Relaxed structures: P63/mmc RhTe(10-10) on Cm ScAl3N4(010) [wurtzite (11-20)]

5 cells of RhTe(10-10) on 2 of ScAl3N4(010), with [0001] along [001]; the film is strained by +1.0% and −1.8% in the plane and +0.5% along its normal. The learned potential PET-MAD placed the film on the substrate, for up to three pairs of terminations. DFT then relaxed up to 6 Å on each side of the interface, with the rest of the substrate held and the rest of the film rigid, and the same atoms of each slab alone.

The interface (72 Al, 96 N, 40 Rh, 24 Sc and 40 Te atoms), relaxed in r2SCAN+rVV10:
272
Lattice="5.592 0 0 0.0007 20.2223 0 0 0 46.08" pbc="T T F"
Sc 2.716 4.989 6.996
Sc 2.717 15.1 6.996
N 4.553 9.406 7.077
N 4.553 19.517 7.077
N 4.642 4.471 7.279
N 4.642 14.582 7.279
Al 3.014 0.13 7.446
N 2.857 1.934 7.362
N 2.779 6.927 7.357
Al 3.014 10.241 7.446
N 2.858 12.045 7.362
N 2.779 17.038 7.357
Al 4.407 7.66 7.48
Al 4.408 17.771 7.48
Al 4.484 2.709 7.573
Al 4.484 12.82 7.573
N 1.727 4.414 8.69
Sc 0.026 10.06 8.672
N 1.728 14.525 8.69
Sc 0.026 20.172 8.672
Al 1.829 2.548 8.817
Al 5.574 5.096 8.769
N 0.002 7.06 8.824
Al 1.869 7.601 8.812
N 2.005 9.515 8.81
Al 1.83 12.659 8.817
Al 5.574 15.207 8.769
N 0.002 17.171 8.824
Al 1.869 17.712 8.812
N 2.005 19.626 8.81
N 0.006 2.033 8.867
N 0.006 12.145 8.867
Sc 2.772 5.04 10.348
N 4.581 9.48 10.348
Sc 2.773 15.152 10.348
N 4.581 19.592 10.348
Al 2.841 0.035 10.416
N 2.82 2.008 10.421
N 4.776 4.523 10.413
N 2.784 7.117 10.436
Al 4.636 7.603 10.442
Al 2.841 10.146 10.416
N 2.82 12.119 10.421
N 4.776 14.634 10.413
N 2.784 17.228 10.436
Al 4.636 17.714 10.442
Al 4.686 2.615 10.458
Al 4.686 12.726 10.458
Sc 0.001 -0.002 12.002
N 0.002 2.079 12.002
Al 1.863 2.544 12.002
N 1.758 4.414 12.002
Al 0.037 5.108 12.002
N 0.039 7.068 12.002
Al 1.907 7.681 12.002
N 1.998 9.583 12.002
Sc 0.002 10.11 12.002
N 0.003 12.19 12.002
Al 1.863 12.656 12.002
N 1.758 14.525 12.002
Al 0.037 15.219 12.002
N 0.04 17.179 12.002
Al 1.907 17.792 12.002
N 1.998 19.694 12.002
Al 2.833 0.052 13.603
N 2.835 2.012 13.603
Al 4.702 2.625 13.603
N 4.794 4.527 13.603
Sc 2.797 5.054 13.603
N 2.799 7.134 13.603
Al 4.659 7.6 13.603
N 4.554 9.47 13.603
Al 2.833 10.163 13.603
N 2.835 12.123 13.603
Al 4.703 12.736 13.603
N 4.794 14.639 13.603
Sc 2.798 15.165 13.603
N 2.799 17.245 13.603
Al 4.659 17.711 13.603
N 4.555 19.581 13.603
Sc 0.001 -0.002 15.204
N 0.002 2.079 15.204
Al 1.863 2.544 15.204
N 1.758 4.414 15.204
Al 0.037 5.108 15.204
N 0.039 7.068 15.204
Al 1.907 7.681 15.204
N 1.998 9.583 15.204
Sc 0.002 10.11 15.204
N 0.003 12.19 15.204
Al 1.863 12.656 15.204
N 1.758 14.525 15.204
Al 0.037 15.219 15.204
N 0.04 17.179 15.204
Al 1.907 17.792 15.204
N 1.998 19.694 15.204
Al 2.833 0.052 16.804
N 2.835 2.012 16.804
Al 4.702 2.625 16.804
N 4.794 4.527 16.804
Sc 2.797 5.054 16.804
N 2.799 7.134 16.804
Al 4.659 7.6 16.804
N 4.554 9.47 16.804
Al 2.833 10.163 16.804
N 2.835 12.123 16.804
Al 4.703 12.736 16.804
N 4.794 14.639 16.804
Sc 2.798 15.165 16.804
N 2.799 17.245 16.804
Al 4.659 17.711 16.804
N 4.555 19.581 16.804
Sc 0.001 -0.002 18.405
N 0.002 2.079 18.405
Al 1.863 2.544 18.405
N 1.758 4.414 18.405
Al 0.037 5.108 18.405
N 0.039 7.068 18.405
Al 1.907 7.681 18.405
N 1.998 9.583 18.405
Sc 0.002 10.11 18.405
N 0.003 12.19 18.405
Al 1.863 12.656 18.405
N 1.758 14.525 18.405
Al 0.037 15.219 18.405
N 0.04 17.179 18.405
Al 1.907 17.792 18.405
N 1.998 19.694 18.405
Al 2.836 0.064 19.983
N 2.814 2.033 19.994
Al 4.681 2.626 19.981
N 4.78 4.531 20.02
N 2.815 7.115 19.963
Al 4.663 7.607 19.988
N 4.583 9.492 20.047
Al 2.846 10.165 20.006
N 2.833 12.128 20.017
Al 4.713 12.71 20.023
N 4.8 14.615 20.01
Sc 2.804 15.13 20.024
N 2.812 17.207 19.96
Al 4.653 17.723 19.979
N 4.568 19.602 20.03
Sc 2.777 5.039 20.057
Al 1.925 7.643 21.544
N 0.029 17.173 21.545
Al 1.893 17.769 21.511
N 1.972 19.666 21.515
N 5.547 2.056 21.563
Al 1.793 2.57 21.554
N 0.048 7.079 21.554
N 2.027 9.561 21.609
N 0.008 12.146 21.626
Al 1.859 12.642 21.623
Al 0.041 15.206 21.601
N 1.74 4.436 21.708
Al 0.001 5.114 21.651
Sc 0.022 10.066 21.705
N 1.777 14.52 21.663
Sc 5.579 20.195 21.693
Al 2.756 0.067 23.115
N 2.728 2.008 23.118
Al 4.594 2.573 23.113
N 2.865 7.042 23.074
N 2.807 17.187 23.091
Al 4.627 17.724 23.13
Al 4.687 7.557 23.179
Al 2.877 10.159 23.186
N 2.842 12.108 23.23
N 4.8 14.582 23.205
N 4.723 4.457 23.257
Al 4.719 12.667 23.264
Sc 2.798 15.131 23.291
N 4.451 19.576 23.268
Sc 2.724 4.965 23.428
N 4.595 9.45 23.377
Al 1.828 7.586 24.508
Al 1.764 17.912 24.452
N 1.71 19.752 24.52
N 5.434 1.835 24.639
Al 1.635 2.394 24.648
N 0.163 6.913 24.553
N 0.09 17.206 24.586
N 1.948 9.442 24.687
Al 0.024 15.392 24.684
N 0.064 11.963 24.754
Al 1.807 12.617 24.8
Al 0.019 5.101 24.852
N 1.635 14.516 24.901
Sc 5.412 19.972 25.038
N 1.627 4.194 25.086
Sc 5.543 9.962 25.123
Te 3.936 2.262 26.215
Te 3.254 14.736 26.42
Te 2.929 9.995 26.489
Te 3.195 6.375 26.58
Te 3.288 18.351 26.719
Rh 0.055 12.437 26.873
Rh 2.865 12.363 27.079
Rh 1.964 4.213 27.29
Rh 4.813 4.38 27.362
Rh 1.853 0.098 27.703
Rh 4.639 0.333 27.77
Rh 4.448 8.324 27.778
Rh 1.768 16.393 27.82
Rh 1.603 8.329 27.887
Rh 4.564 16.479 28.028
Te 0.591 2.297 28.606
Te 0.202 10.463 28.644
Te 0.326 14.304 28.68
Te 0.262 6.302 28.777
Te 0.397 18.502 28.803
Te 3.055 4.29 29.777
Te 3.077 12.379 29.796
Te 3.118 0.29 29.967
Te 3.101 8.378 30.019
Te 3.052 16.406 30.067
Rh 4.543 2.314 30.901
Rh 1.675 6.279 31.044
Rh 4.455 6.336 31.044
Rh 1.679 10.409 30.996
Rh 1.683 14.336 31.011
Rh 4.48 14.388 31.018
Rh 1.732 2.296 31.078
Rh 4.479 10.394 31.061
Rh 4.49 18.449 31.082
Rh 1.71 18.499 31.092
Te 0.282 0.258 32.202
Te 0.282 4.303 32.202
Te 0.282 8.347 32.202
Te 0.283 12.392 32.202
Te 0.283 16.436 32.202
Te 3.08 2.279 33.369
Te 3.08 6.324 33.369
Te 3.081 10.368 33.369
Te 3.081 14.412 33.369
Te 3.081 18.457 33.369
Rh 1.682 0.261 34.551
Rh 4.473 0.253 34.552
Rh 1.682 4.305 34.551
Rh 4.474 4.297 34.552
Rh 1.682 8.35 34.551
Rh 4.474 8.341 34.552
Rh 1.682 12.394 34.551
Rh 4.474 12.386 34.552
Rh 1.682 16.439 34.551
Rh 4.474 16.43 34.552
Te 0.282 2.278 35.647
Te 0.282 6.322 35.647
Te 0.282 10.367 35.647
Te 0.283 14.411 35.647
Te 0.283 18.456 35.647
Te 3.079 0.253 36.915
Te 3.08 4.297 36.915
Te 3.08 8.342 36.915
Te 3.08 12.386 36.915
Te 3.08 16.431 36.915
Rh 1.642 2.28 37.885
Rh 4.516 2.268 37.884
Rh 1.642 6.325 37.885
Rh 4.516 6.312 37.884
Rh 1.642 10.369 37.885
Rh 4.516 10.357 37.884
Rh 1.642 14.414 37.885
Rh 4.517 14.401 37.884
Rh 4.517 18.446 37.884
Rh 1.642 18.458 37.885
Te 0.281 0.253 39.121
Te 0.281 4.297 39.121
Te 0.281 8.341 39.121
Te 0.281 12.386 39.121
Te 0.281 16.43 39.121

The strained slab of P63/mmc RhTe(10-10) alone (40 Rh and 40 Te atoms), relaxed in r2SCAN+rVV10:
80
Lattice="5.592 0 0 0.0007 20.2223 0 0 0 25.92" pbc="T T F"
Te 3.162 2.299 6.697
Te 3.162 6.344 6.697
Te 3.162 10.388 6.697
Te 3.163 14.433 6.697
Te 3.163 18.477 6.697
Rh 1.785 0.274 7.91
Rh 4.539 0.279 7.91
Rh 1.785 4.318 7.91
Rh 4.539 4.323 7.91
Rh 1.785 8.363 7.91
Rh 4.539 8.368 7.91
Rh 1.785 12.407 7.91
Rh 4.54 12.412 7.91
Rh 1.785 16.452 7.91
Rh 4.54 16.457 7.91
Te 0.366 2.299 8.871
Te 0.366 6.343 8.871
Te 0.366 10.388 8.871
Te 0.367 14.432 8.871
Te 0.367 18.477 8.871
Te 3.162 0.277 10.119
Te 3.162 4.322 10.119
Te 3.162 8.366 10.119
Te 3.162 12.411 10.119
Te 3.162 16.455 10.119
Rh 1.764 2.3 11.222
Rh 4.559 2.3 11.221
Rh 1.764 6.344 11.221
Rh 4.559 6.344 11.221
Rh 1.765 10.389 11.222
Rh 4.559 10.389 11.22
Rh 1.765 14.433 11.222
Rh 4.559 14.433 11.22
Rh 1.765 18.478 11.221
Rh 4.559 18.477 11.221
Te 0.365 0.278 12.373
Te 0.365 4.322 12.373
Te 0.365 8.367 12.373
Te 0.366 12.411 12.373
Te 0.366 16.456 12.373
Te 3.163 2.299 13.54
Te 3.164 6.343 13.54
Te 3.164 10.387 13.54
Te 3.164 14.432 13.54
Te 3.164 18.476 13.54
Rh 1.765 0.28 14.722
Rh 4.557 0.272 14.723
Rh 1.765 4.324 14.722
Rh 4.557 4.316 14.723
Rh 1.765 8.369 14.722
Rh 4.557 8.361 14.723
Rh 1.765 12.413 14.722
Rh 4.557 12.405 14.723
Rh 4.557 16.45 14.723
Rh 1.765 16.458 14.722
Te 0.365 2.297 15.817
Te 0.365 6.342 15.817
Te 0.366 10.386 15.817
Te 0.366 14.431 15.817
Te 0.366 18.475 15.817
Te 3.163 0.272 17.086
Te 3.163 4.316 17.086
Te 3.163 8.361 17.086
Te 3.163 12.405 17.086
Te 3.163 16.45 17.086
Rh 1.725 2.3 18.055
Rh 4.599 2.287 18.055
Rh 1.725 6.344 18.055
Rh 4.599 6.332 18.055
Rh 1.725 10.389 18.055
Rh 4.6 10.376 18.055
Rh 1.725 14.433 18.055
Rh 4.6 14.421 18.055
Rh 1.726 18.477 18.055
Rh 4.6 18.465 18.055
Te 0.364 0.272 19.292
Te 0.364 4.316 19.292
Te 0.364 8.361 19.292
Te 0.364 12.405 19.292
Te 0.364 16.45 19.292
